Relaxed structures from a DFT study of a regular Si-Si bond near the interface of SiO2 on Si(001) (model 3)

They can include metastable forms and reference structures, such as a clean host or a free molecule. Learned potentials proposed many of the starting structures, and made any amorphous part.

A reaction's end (H7O69Si133, charge +1), relaxed in r2SCAN:
209
Lattice="10.8886 0 0 0 10.8886 0 0.5359 0.1607 30.0152" pbc="T T T"
O 2.808 8.182 0.149
O 8.318 2.695 0.236
Si 4.386 4.099 0.629
Si 1.653 7.09 0.599
Si 3.926 9.304 0.626
Si 1.284 1.271 0.713
Si 9.131 9.088 0.742
Si 7.244 1.556 0.762
Si 9.434 3.765 0.819
Si 7.445 7.367 0.763
Si 2.813 5.404 1.848
Si 5.574 8.2 1.939
Si 2.829 0.025 1.969
Si 5.67 2.763 2.045
Si 8.323 5.509 1.958
Si 0.086 8.197 1.961
Si 8.294 10.837 2.089
Si 0.045 2.612 2.167
Si 4.228 1.377 3.324
Si 1.486 4.078 3.319
Si 4.219 6.755 3.258
Si 1.453 9.557 3.34
Si 6.982 4.155 3.388
Si 9.713 6.78 3.371
Si 6.838 9.557 3.405
Si 9.63 1.259 3.508
Si 2.851 8.146 4.631
Si 2.857 2.73 4.687
Si 0.162 5.426 4.733
Si 5.559 5.461 4.714
Si 8.28 8.159 4.684
Si 5.532 0.034 4.762
Si 8.292 2.73 4.75
Si 0.144 10.84 4.808
Si 1.504 1.366 6.085
Si 6.918 1.385 6.104
Si 4.212 4.087 6.069
Si 9.681 4.067 6.094
Si 1.521 6.808 6.061
Si 6.93 6.815 6.076
Si 4.174 9.509 6.058
Si 9.632 9.488 6.103
Si 5.566 2.742 7.449
Si 8.299 5.435 7.423
Si 2.866 5.451 7.441
Si 0.133 8.14 7.43
Si 5.56 8.178 7.431
Si 2.84 10.877 7.436
Si 8.289 10.891 7.445
Si 0.142 2.707 7.458
Si 4.204 1.366 8.776
Si 9.656 1.35 8.824
Si 1.51 4.073 8.798
Si 6.946 4.087 8.808
Si 4.223 6.811 8.818
Si 9.669 6.78 8.785
Si 1.475 9.516 8.797
Si 6.914 9.542 8.8
Si 11.029 5.419 10.142
Si 8.289 8.146 10.113
Si 5.55 10.924 10.146
Si 2.878 2.722 10.161
Si 8.294 2.723 10.185
Si 5.599 5.449 10.172
Si 2.843 8.176 10.171
Si 11.02 10.867 10.175
Si 1.525 1.347 11.508
Si 6.881 1.388 11.539
Si 4.248 4.081 11.535
Si 9.681 4.086 11.532
Si 1.501 6.76 11.51
Si 6.967 6.809 11.53
Si 9.625 9.484 11.491
Si 4.199 9.579 11.514
Si 11.074 2.716 12.844
Si 10.959 8.071 12.827
Si 5.586 8.218 12.814
Si 8.218 10.836 12.807
Si 2.911 5.447 12.889
Si 8.329 5.444 12.914
Si 2.861 10.918 12.937
Si 5.573 2.768 12.981
Si 9.606 1.333 14.042
Si 1.441 9.423 14.108
Si 1.571 4.047 14.233
Si 4.279 6.891 14.202
Si 6.975 4.159 14.343
Si 9.669 6.769 14.337
Si 6.894 9.517 14.261
Si 4.22 1.396 14.372
Si 10.851 10.724 15.32
Si 8.376 2.664 15.532
Si 2.812 8.169 15.525
Si 11.12 5.382 15.613
Si 5.757 5.754 15.646
Si 8.237 8.142 15.649
Si 3.082 2.969 15.744
Si 5.588 10.894 15.685
O 1.008 0.788 16.185
Si 10.082 3.658 16.815
Si 9.381 9.726 16.841
Si 7.275 1.14 16.93
Si 4.234 4.622 16.878
Si 1.81 6.553 16.911
Si 3.992 9.635 16.89
Si 0.832 2.043 17.162
O 2.351 2.564 17.247
Si 6.871 7.129 17.264
O 8.38 10.903 17.431
O 3.023 5.587 17.45
H 3.085 10.576 17.61
O 5.04 3.985 18.143
O 6.805 1.995 18.241
H 9.757 3.974 18.221
O 1.097 7.202 18.228
O 10.145 9.112 18.192
H 0.342 0.115 18.353
Si 5.362 8.556 18.392
O 0.348 1.067 18.586
Si 6.353 3.412 18.883
O 7.591 4.475 18.883
O 9.529 6.547 18.916
Si 10.644 7.73 18.939
Si 7.969 6.056 19.128
O 5.994 9.84 19.23
O 4.758 7.546 19.546
Si 10.935 1.271 20.274
O 5.904 3.137 20.395
O 11.055 8.179 20.439
O 0.752 2.669 20.51
O 9.356 1.248 20.573
O 4.662 0.821 20.727
O 7.72 6.314 20.724
Si 5.653 10.434 20.706
O 0.717 10.803 20.818
O 3.304 3.023 20.963
Si 4.751 2.367 21.217
Si 4.573 7.702 21.156
O 1.616 5.026 21.343
O 7.038 10.952 21.339
Si 10.924 9.44 21.438
Si 1.832 3.418 21.49
O 3.044 7.325 21.517
O 4.945 9.237 21.545
O 9.343 9.741 21.622
Si 8.58 0.278 21.663
O 5.523 6.701 21.983
Si 7.012 6.111 22.181
Si 2.336 6.111 22.317
O 6.973 4.554 22.647
O 5.21 2.52 22.76
O 0.76 9.17 22.832
O 1.479 2.832 22.947
O 8.743 0.959 23.098
O 3.461 5.252 23.099
O 1.321 6.693 23.419
O 7.729 6.962 23.355
Si 6.192 3.499 23.612
H 1.881 3.199 23.745
Si 0.655 8.047 23.997
O 10.012 7.732 24.292
Si 8.062 1.197 24.546
O 7.191 2.558 24.462
Si 3.886 5.106 24.649
O 5.309 4.354 24.662
Si 8.569 7.201 24.721
O 7.151 10.786 24.918
O 2.704 4.178 25.269
O 4 6.555 25.338
O 1.368 8.589 25.315
O 8.699 5.793 25.522
O 9.285 1.409 25.573
O 7.932 8.352 25.671
O 5.413 8.803 25.71
Si 6.853 9.536 25.924
H 2.829 10.579 25.869
O 0.738 2.664 26.143
Si 4.524 7.639 26.43
Si 2.147 9.425 26.465
Si 2.015 3.548 26.595
Si 10.145 2.221 26.671
O 9.352 3.601 26.999
Si 8.96 5.178 27.003
O 3.245 8.386 27.087
O 3.11 2.609 27.313
O 5.286 4.135 27.414
O 6.905 10.164 27.42
O 5.397 6.812 27.523
O 1.614 4.773 27.559
O 1.091 9.956 27.569
O 5.359 1.431 27.734
O 10.176 6.027 27.687
O 7.596 5.346 27.843
O 10.359 1.189 27.906
Si 4.556 2.806 28.008
Si 6.012 5.426 28.102
Si 6.136 0.218 28.492
Si 0.573 5.517 28.546
Si 11.016 10.754 28.594
O 9.9 9.727 29.178
O 1.38 6.709 29.279
H 7.691 7.294 29.345
O 5.083 10.179 29.3
O 7.206 0.914 29.475
O 4.393 3.102 29.593
O 10.907 4.431 29.596
H 2.33 2.352 29.709
O 5.746 5.345 29.705
O 0.941 0.307 29.915

A reaction's end (H7O69Si133, charge +1), relaxed in r2SCAN:
209
Lattice="10.8886 0 0 0 10.8886 0 0.5359 0.1607 30.0152" pbc="T T T"
O 2.815 8.192 0.144
O 8.323 2.706 0.238
Si 4.402 4.106 0.626
Si 1.659 7.102 0.593
Si 3.934 9.315 0.614
Si 1.289 1.287 0.707
Si 9.142 9.098 0.736
Si 7.253 1.563 0.763
Si 9.437 3.776 0.82
Si 7.454 7.377 0.757
Si 2.821 5.412 1.837
Si 5.58 8.21 1.931
Si 2.835 0.036 1.959
Si 5.68 2.771 2.048
Si 8.327 5.52 1.957
Si 0.094 8.208 1.959
Si 8.305 10.845 2.087
Si 0.05 2.623 2.166
Si 4.225 6.763 3.25
Si 4.232 1.386 3.318
Si 1.494 4.089 3.312
Si 1.46 9.568 3.335
Si 6.988 4.165 3.388
Si 9.719 6.79 3.366
Si 6.845 9.566 3.398
Si 9.638 1.267 3.507
Si 2.857 8.154 4.623
Si 2.861 2.739 4.681
Si 8.298 2.738 4.747
Si 0.168 5.434 4.726
Si 5.563 5.47 4.71
Si 8.284 8.167 4.678
Si 5.537 0.041 4.754
Si 0.152 10.847 4.806
Si 4.18 9.517 6.05
Si 1.512 1.375 6.081
Si 6.921 1.393 6.098
Si 4.215 4.095 6.064
Si 9.687 4.076 6.087
Si 1.525 6.816 6.053
Si 6.935 6.823 6.071
Si 9.635 9.495 6.098
Si 5.569 2.748 7.442
Si 8.304 5.442 7.416
Si 2.867 5.458 7.433
Si 0.135 8.145 7.423
Si 5.563 8.186 7.424
Si 2.849 10.884 7.43
Si 8.29 10.898 7.439
Si 0.145 2.715 7.451
Si 4.213 1.371 8.775
Si 9.657 1.359 8.815
Si 1.51 4.08 8.791
Si 6.949 4.094 8.798
Si 4.224 6.82 8.808
Si 9.672 6.784 8.781
Si 1.477 9.524 8.784
Si 6.914 9.548 8.796
Si 11.029 5.42 10.141
Si 8.288 8.15 10.105
Si 2.877 2.726 10.15
Si 8.294 2.73 10.177
Si 5.6 5.456 10.158
Si 2.842 8.184 10.158
Si 5.559 10.931 10.153
Si 11.02 10.874 10.161
Si 1.52 1.353 11.497
Si 6.899 1.394 11.547
Si 4.25 4.085 11.516
Si 9.675 4.088 11.532
Si 1.505 6.767 11.498
Si 6.964 6.813 11.52
Si 9.628 9.491 11.476
Si 4.194 9.583 11.508
Si 11.075 2.719 12.841
Si 10.948 8.068 12.808
Si 5.583 8.223 12.802
Si 8.245 10.84 12.818
Si 8.319 5.449 12.909
Si 2.918 5.451 12.869
Si 2.853 10.928 12.928
Si 5.57 2.777 12.967
Si 9.629 1.34 14.079
Si 1.435 9.414 14.089
Si 1.566 4.068 14.21
Si 4.286 6.885 14.187
Si 6.892 9.524 14.244
Si 6.96 4.163 14.337
Si 9.652 6.786 14.326
Si 4.209 1.414 14.359
Si 10.811 10.653 15.341
Si 8.347 2.659 15.529
Si 2.801 8.147 15.502
Si 11.105 5.396 15.581
Si 8.227 8.166 15.642
Si 3.06 2.996 15.724
Si 5.755 5.76 15.653
Si 5.586 10.907 15.658
O 1.103 0.72 16.231
H 1.892 0.225 16.565
Si 10.075 3.657 16.748
Si 4.022 9.599 16.843
Si 7.253 1.137 16.942
Si 4.22 4.631 16.875
Si 1.784 6.551 16.905
Si 9.355 9.714 16.914
O 2.331 2.55 17.207
Si 0.789 2.068 17.295
Si 6.885 7.125 17.271
O 3.001 5.59 17.437
O 8.342 10.896 17.443
H 3.073 10.558 17.529
O 5.008 3.985 18.14
O 6.746 1.982 18.238
H 9.755 3.973 18.156
O 1.071 7.205 18.21
O 10 8.988 18.228
Si 5.36 8.541 18.407
O 11.187 1.247 18.579
Si 6.307 3.397 18.895
O 7.556 4.444 18.883
O 9.547 6.426 18.927
Si 10.608 7.662 18.962
Si 7.972 6.011 19.137
O 5.961 9.833 19.238
O 4.737 7.522 19.532
Si 10.905 1.231 20.183
O 5.843 3.129 20.398
O 9.315 1.167 20.515
O 11.022 8.106 20.455
O 0.665 2.592 20.713
O 7.711 6.303 20.72
Si 5.636 10.405 20.734
O 0.688 10.75 20.739
O 4.657 0.797 20.757
O 3.253 2.965 21.012
Si 4.543 7.664 21.148
Si 4.713 2.345 21.247
O 1.578 4.956 21.427
Si 10.922 9.416 21.407
O 7.028 10.88 21.371
O 3.02 7.257 21.491
O 4.901 9.201 21.538
Si 8.583 0.237 21.644
Si 1.788 3.342 21.601
O 9.342 9.695 21.647
O 5.513 6.678 21.967
Si 7.004 6.099 22.179
Si 2.325 6.066 22.342
O 6.976 4.541 22.634
O 5.209 2.511 22.778
O 0.788 9.152 22.796
O 8.746 0.952 23.07
O 1.55 2.804 23.098
O 3.481 5.242 23.118
O 7.711 6.956 23.353
O 1.347 6.688 23.456
Si 6.204 3.49 23.613
H 1.987 3.221 23.849
Si 0.661 8.054 23.978
O 10.012 7.735 24.253
Si 8.089 1.196 24.521
O 7.213 2.555 24.455
O 5.34 4.355 24.672
Si 3.919 5.112 24.662
Si 8.576 7.205 24.703
O 7.178 10.791 24.919
O 2.744 4.194 25.309
O 4.038 6.567 25.336
O 1.345 8.613 25.307
O 9.317 1.417 25.545
O 8.715 5.798 25.508
O 7.945 8.35 25.666
O 5.43 8.822 25.724
Si 6.877 9.543 25.923
H 2.833 10.588 25.852
O 0.755 2.683 26.163
Si 4.537 7.655 26.431
Si 2.146 9.437 26.447
Si 2.035 3.557 26.617
Si 10.155 2.229 26.657
O 9.352 3.603 26.988
Si 8.968 5.182 26.988
O 3.244 8.394 27.069
O 3.122 2.605 27.334
O 5.29 4.148 27.418
O 6.934 10.169 27.423
O 5.398 6.829 27.537
O 1.639 4.779 27.587
O 1.106 9.972 27.567
O 5.385 1.44 27.729
O 10.187 6.025 27.677
O 7.604 5.362 27.829
O 10.355 1.196 27.896
Si 4.574 2.809 28.01
Si 6.021 5.439 28.1
Si 6.155 0.223 28.485
Si 0.579 5.527 28.546
Si 11.023 10.768 28.583
O 9.914 9.736 29.175
O 1.373 6.728 29.282
H 7.704 7.3 29.339
O 5.094 10.186 29.29
O 7.215 0.915 29.483
O 4.42 3.098 29.599
O 10.909 4.448 29.604
H 2.341 2.377 29.716
O 5.766 5.35 29.706
O 0.944 0.329 29.907

A reaction's end (H7O69Si133, charge +1), relaxed in r2SCAN:
209
Lattice="10.8886 0 0 0 10.8886 0 0.5359 0.1607 30.0152" pbc="T T T"
O 2.821 8.203 0.135
O 8.331 2.713 0.233
Si 4.406 4.122 0.62
Si 1.664 7.114 0.59
Si 3.945 9.323 0.604
Si 1.292 1.303 0.703
Si 9.149 9.107 0.735
Si 7.258 1.571 0.756
Si 9.441 3.785 0.822
Si 7.46 7.387 0.758
Si 2.824 5.423 1.836
Si 2.841 0.046 1.949
Si 5.584 8.22 1.932
Si 5.686 2.784 2.041
Si 8.332 5.53 1.959
Si 0.101 8.219 1.96
Si 8.308 10.855 2.085
Si 0.052 2.631 2.169
Si 4.236 1.399 3.314
Si 1.496 4.101 3.314
Si 4.227 6.774 3.251
Si 1.467 9.582 3.333
Si 6.991 4.175 3.39
Si 9.723 6.803 3.369
Si 6.848 9.578 3.399
Si 9.637 1.277 3.509
Si 2.86 8.166 4.625
Si 2.865 2.751 4.682
Si 0.17 5.447 4.73
Si 5.564 5.481 4.712
Si 8.287 8.18 4.682
Si 5.539 0.055 4.754
Si 8.3 2.75 4.751
Si 0.154 10.859 4.806
Si 1.511 1.389 6.082
Si 6.921 1.406 6.104
Si 4.216 4.108 6.068
Si 9.687 4.089 6.092
Si 1.527 6.83 6.059
Si 6.936 6.836 6.073
Si 4.181 9.531 6.053
Si 9.638 9.509 6.103
Si 5.568 2.762 7.449
Si 2.868 5.471 7.441
Si 8.303 5.455 7.421
Si 0.137 8.158 7.431
Si 5.564 8.199 7.429
Si 2.845 10.898 7.433
Si 8.293 10.913 7.446
Si 0.147 2.73 7.458
Si 4.203 1.387 8.778
Si 9.659 1.376 8.825
Si 1.511 4.096 8.801
Si 6.947 4.11 8.807
Si 4.225 6.834 8.818
Si 9.672 6.797 8.789
Si 1.478 9.538 8.795
Si 6.915 9.563 8.8
Si 5.548 0.056 10.148
Si 8.289 8.165 10.112
Si 2.875 2.742 10.165
Si 8.294 2.75 10.187
Si 11.029 5.437 10.153
Si 5.598 5.469 10.172
Si 2.843 8.198 10.171
Si 11.022 10.891 10.174
Si 1.519 1.37 11.518
Si 6.878 1.414 11.535
Si 4.245 4.103 11.536
Si 9.678 4.106 11.549
Si 1.502 6.784 11.515
Si 6.964 6.83 11.53
Si 9.627 9.506 11.484
Si 4.192 9.603 11.519
Si 10.957 8.1 12.828
Si 5.576 8.232 12.813
Si 8.216 10.857 12.796
Si 11.063 2.726 12.866
Si 2.905 5.463 12.894
Si 8.324 5.476 12.925
Si 2.856 10.941 12.949
Si 5.568 2.787 12.981
Si 9.59 1.324 14.064
Si 1.436 9.442 14.121
Si 1.56 4.07 14.239
Si 4.278 6.905 14.206
Si 6.892 9.545 14.245
Si 6.964 4.179 14.342
Si 9.667 6.813 14.344
Si 4.206 1.434 14.385
Si 10.899 10.778 15.37
Si 8.401 2.711 15.53
Si 2.811 8.188 15.525
Si 11.1 5.405 15.608
Si 5.761 5.773 15.654
Si 8.232 8.206 15.658
Si 5.566 10.888 15.674
Si 3.046 2.99 15.768
O 1.067 0.899 16.104
Si 10.122 3.659 16.82
Si 7.186 1.248 16.882
Si 4.209 4.651 16.87
Si 1.788 6.58 16.903
Si 3.988 9.637 16.911
Si 9.478 9.703 16.889
Si 0.837 2.013 17.259
O 2.349 2.608 17.268
Si 6.899 7.131 17.273
O 3.009 5.628 17.442
H 3.092 10.586 17.628
O 8.383 10.971 17.589
O 5.005 4.016 18.142
O 6.749 2.013 18.248
H 9.693 4.017 18.184
O 1.066 7.236 18.209
O 9.987 9.015 18.281
Si 5.359 8.526 18.394
H 8.604 0.322 18.519
O 11.208 1.181 18.557
Si 6.28 3.429 18.917
O 7.537 4.46 18.942
O 9.548 6.442 18.948
Si 10.617 7.667 18.987
Si 7.971 6.03 19.153
O 5.994 9.797 19.252
O 4.738 7.498 19.518
Si 10.915 1.169 20.146
O 9.283 1.002 20.371
O 5.788 3.117 20.4
O 11.033 8.092 20.483
O 0.584 2.544 20.741
O 7.714 6.34 20.735
Si 5.63 10.357 20.744
O 4.673 0.762 20.769
O 0.698 10.726 20.778
O 3.195 2.873 21.033
Si 4.522 7.625 21.129
Si 4.681 2.309 21.257
O 1.558 4.904 21.421
O 7.033 10.801 21.39
O 3 7.203 21.461
O 4.869 9.162 21.532
Si 10.95 9.388 21.452
Si 8.586 0.181 21.633
Si 1.735 3.287 21.611
O 9.37 9.66 21.717
O 5.491 6.645 21.957
Si 6.99 6.094 22.179
Si 2.317 6.015 22.326
O 6.974 4.526 22.607
O 5.194 2.498 22.779
O 0.829 9.117 22.831
O 8.762 1.007 22.993
O 1.489 2.78 23.117
O 3.481 5.199 23.099
O 7.665 6.945 23.375
O 1.353 6.637 23.453
Si 6.204 3.481 23.595
H 1.945 3.198 23.857
Si 0.663 7.995 23.989
O 10.003 7.682 24.2
O 7.221 2.548 24.429
Si 8.123 1.207 24.472
Si 3.93 5.109 24.644
O 5.352 4.352 24.658
Si 8.57 7.187 24.7
O 7.242 10.779 24.869
O 2.757 4.208 25.314
O 4.064 6.579 25.289
O 1.306 8.523 25.352
O 9.361 1.435 25.479
O 8.706 5.785 25.51
O 7.982 8.354 25.665
O 5.465 8.828 25.688
H 2.778 10.543 25.768
Si 6.912 9.553 25.896
O 0.772 2.698 26.158
Si 4.569 7.66 26.392
Si 2.137 9.402 26.431
Si 10.171 2.227 26.629
Si 2.05 3.568 26.621
O 9.353 3.588 26.976
Si 8.973 5.169 26.988
O 3.279 8.399 27.037
O 3.133 2.608 27.331
O 5.3 4.15 27.408
O 6.95 10.197 27.387
O 5.428 6.829 27.495
O 1.658 4.784 27.598
O 1.13 9.958 27.57
O 5.392 1.445 27.725
O 10.199 6.014 27.663
O 10.357 1.171 27.849
O 7.618 5.349 27.842
Si 4.585 2.815 28.007
Si 6.031 5.443 28.088
Si 6.171 0.228 28.472
Si 0.588 5.533 28.547
Si 11.035 10.765 28.569
O 9.928 9.738 29.172
O 1.373 6.742 29.278
H 7.708 7.309 29.34
O 5.12 10.178 29.276
O 7.229 0.921 29.471
O 4.432 3.108 29.595
O 10.914 4.458 29.606
H 2.348 2.406 29.725
O 5.755 5.371 29.692
O 0.949 0.357 29.884

A reaction's end (H7O69Si133, charge +1), relaxed in r2SCAN:
209
Lattice="10.8886 0 0 0 10.8886 0 0.5359 0.1607 30.0152" pbc="T T T"
O 2.821 8.197 0.144
O 8.328 2.71 0.236
Si 4.406 4.111 0.619
Si 1.665 7.106 0.591
Si 3.942 9.319 0.613
Si 1.294 1.29 0.703
Si 9.148 9.101 0.736
Si 7.258 1.566 0.758
Si 9.442 3.781 0.822
Si 7.458 7.382 0.758
Si 2.826 5.416 1.836
Si 5.585 8.215 1.933
Si 2.842 0.043 1.956
Si 5.685 2.777 2.042
Si 8.332 5.525 1.958
Si 0.1 8.212 1.959
Si 8.309 10.85 2.085
Si 0.054 2.624 2.165
Si 4.237 1.395 3.317
Si 1.496 4.095 3.311
Si 4.228 6.769 3.251
Si 1.466 9.577 3.332
Si 6.991 4.171 3.387
Si 9.723 6.798 3.368
Si 6.849 9.573 3.399
Si 9.638 1.274 3.508
Si 2.861 8.163 4.623
Si 2.865 2.748 4.681
Si 8.301 2.747 4.748
Si 0.171 5.442 4.728
Si 5.566 5.478 4.71
Si 8.288 8.176 4.681
Si 5.541 0.051 4.754
Si 0.156 10.856 4.803
Si 1.511 1.386 6.08
Si 6.923 1.404 6.1
Si 4.217 4.106 6.066
Si 9.688 4.086 6.089
Si 1.528 6.827 6.055
Si 6.937 6.832 6.071
Si 4.182 9.528 6.052
Si 9.641 9.506 6.098
Si 5.57 2.761 7.446
Si 2.871 5.471 7.436
Si 8.304 5.453 7.42
Si 0.138 8.156 7.427
Si 5.566 8.196 7.425
Si 2.847 10.896 7.43
Si 8.298 10.912 7.438
Si 0.148 2.728 7.454
Si 4.204 1.387 8.774
Si 9.658 1.377 8.82
Si 1.513 4.096 8.794
Si 6.948 4.108 8.805
Si 4.227 6.832 8.814
Si 9.673 6.797 8.785
Si 1.48 9.537 8.791
Si 6.924 9.561 8.79
Si 5.562 0.057 10.131
Si 11.031 5.437 10.145
Si 8.289 8.163 10.11
Si 2.879 2.747 10.159
Si 8.294 2.747 10.186
Si 5.599 5.468 10.171
Si 2.845 8.197 10.166
Si 11.023 10.891 10.165
Si 1.519 1.374 11.503
Si 6.876 1.413 11.535
Si 4.248 4.104 11.537
Si 9.675 4.113 11.542
Si 1.506 6.778 11.508
Si 6.965 6.828 11.53
Si 9.628 9.509 11.477
Si 4.217 9.599 11.496
Si 10.958 8.097 12.813
Si 5.577 8.226 12.816
Si 8.204 10.843 12.793
Si 2.9 0.077 12.905
Si 11.07 2.74 12.854
Si 2.906 5.462 12.896
Si 8.321 5.476 12.93
Si 5.57 2.791 12.984
Si 9.53 1.382 14.037
Si 1.522 9.414 14.044
Si 1.564 4.073 14.248
Si 4.277 6.901 14.215
Si 9.683 6.805 14.342
Si 6.872 9.547 14.255
Si 4.208 1.444 14.391
Si 6.963 4.179 14.355
Si 11.056 10.915 15.114
Si 2.822 8.191 15.54
Si 8.366 2.709 15.572
Si 11.097 5.397 15.617
Si 8.212 8.165 15.632
Si 5.743 5.759 15.672
Si 5.566 10.912 15.679
Si 3.046 2.998 15.788
O 1.096 0.954 16.043
H 10.481 10.085 16.379
Si 10.111 3.655 16.823
Si 7.219 1.181 16.928
Si 4.187 4.664 16.915
Si 1.758 6.6 16.91
Si 4.001 9.646 16.913
Si 9.155 9.612 17.119
Si 0.826 2.016 17.258
O 2.34 2.614 17.282
Si 6.896 7.107 17.286
O 2.982 5.655 17.46
O 8.336 10.954 17.463
H 3.091 10.581 17.632
O 6.677 2.006 18.219
H 9.705 4.007 18.194
O 4.974 4.051 18.199
O 1.005 7.294 18.181
Si 5.364 8.527 18.406
O 9.803 8.937 18.428
O 11.202 1.135 18.515
Si 6.265 3.409 18.918
O 7.533 4.43 18.915
O 9.564 6.354 18.996
Si 10.577 7.621 19.049
Si 7.973 5.984 19.166
O 5.999 9.799 19.249
O 4.751 7.498 19.53
Si 10.935 1.169 20.119
O 5.831 3.107 20.42
O 9.346 1.109 20.482
O 11.043 8.056 20.525
O 0.689 2.546 20.631
O 7.699 6.302 20.74
Si 5.665 10.369 20.745
O 0.719 10.706 20.727
O 4.685 0.76 20.777
O 3.253 2.912 21.044
Si 4.543 7.635 21.145
Si 4.717 2.305 21.272
O 1.583 4.923 21.388
Si 10.96 9.398 21.444
O 7.062 10.835 21.376
O 3.016 7.23 21.474
O 4.918 9.166 21.542
Si 8.615 0.221 21.644
Si 1.769 3.303 21.565
O 9.385 9.686 21.701
O 5.494 6.64 21.976
Si 6.99 6.081 22.196
Si 2.318 6.032 22.316
O 6.979 4.52 22.642
O 5.222 2.475 22.8
O 0.835 9.146 22.832
O 8.751 0.984 23.049
O 1.466 2.789 23.061
O 3.47 5.212 23.103
O 1.334 6.65 23.428
O 7.68 6.944 23.374
Si 6.207 3.472 23.625
H 1.901 3.198 23.817
Si 0.665 8.014 23.979
O 10.005 7.712 24.21
Si 8.105 1.195 24.512
O 7.219 2.55 24.478
Si 3.913 5.104 24.646
O 5.333 4.345 24.668
Si 8.577 7.194 24.702
O 7.206 10.778 24.903
O 2.737 4.197 25.304
O 4.043 6.565 25.31
O 1.324 8.523 25.342
O 9.336 1.41 25.534
O 8.726 5.789 25.509
O 7.97 8.346 25.673
O 5.452 8.812 25.703
H 2.79 10.543 25.788
Si 6.896 9.538 25.913
O 0.764 2.68 26.159
Si 4.553 7.648 26.408
Si 2.138 9.4 26.435
Si 2.042 3.555 26.615
Si 10.166 2.221 26.651
O 9.36 3.593 26.989
Si 8.978 5.173 26.988
O 3.267 8.392 27.056
O 3.133 2.603 27.326
O 5.306 4.139 27.413
O 6.94 10.17 27.411
O 5.413 6.818 27.512
O 1.649 4.771 27.594
O 1.118 9.957 27.564
O 5.389 1.435 27.729
O 10.198 6.018 27.675
O 7.617 5.354 27.833
O 10.368 1.185 27.887
Si 4.582 2.807 28.006
Si 6.032 5.435 28.091
Si 6.166 0.22 28.479
Si 0.589 5.526 28.547
Si 11.037 10.759 28.578
O 9.924 9.734 29.175
O 1.382 6.731 29.279
H 7.706 7.304 29.34
O 5.109 10.182 29.289
O 7.226 0.915 29.476
O 4.424 3.101 29.595
O 10.918 4.453 29.61
H 2.342 2.386 29.714
O 5.765 5.356 29.697
O 0.959 0.326 29.898
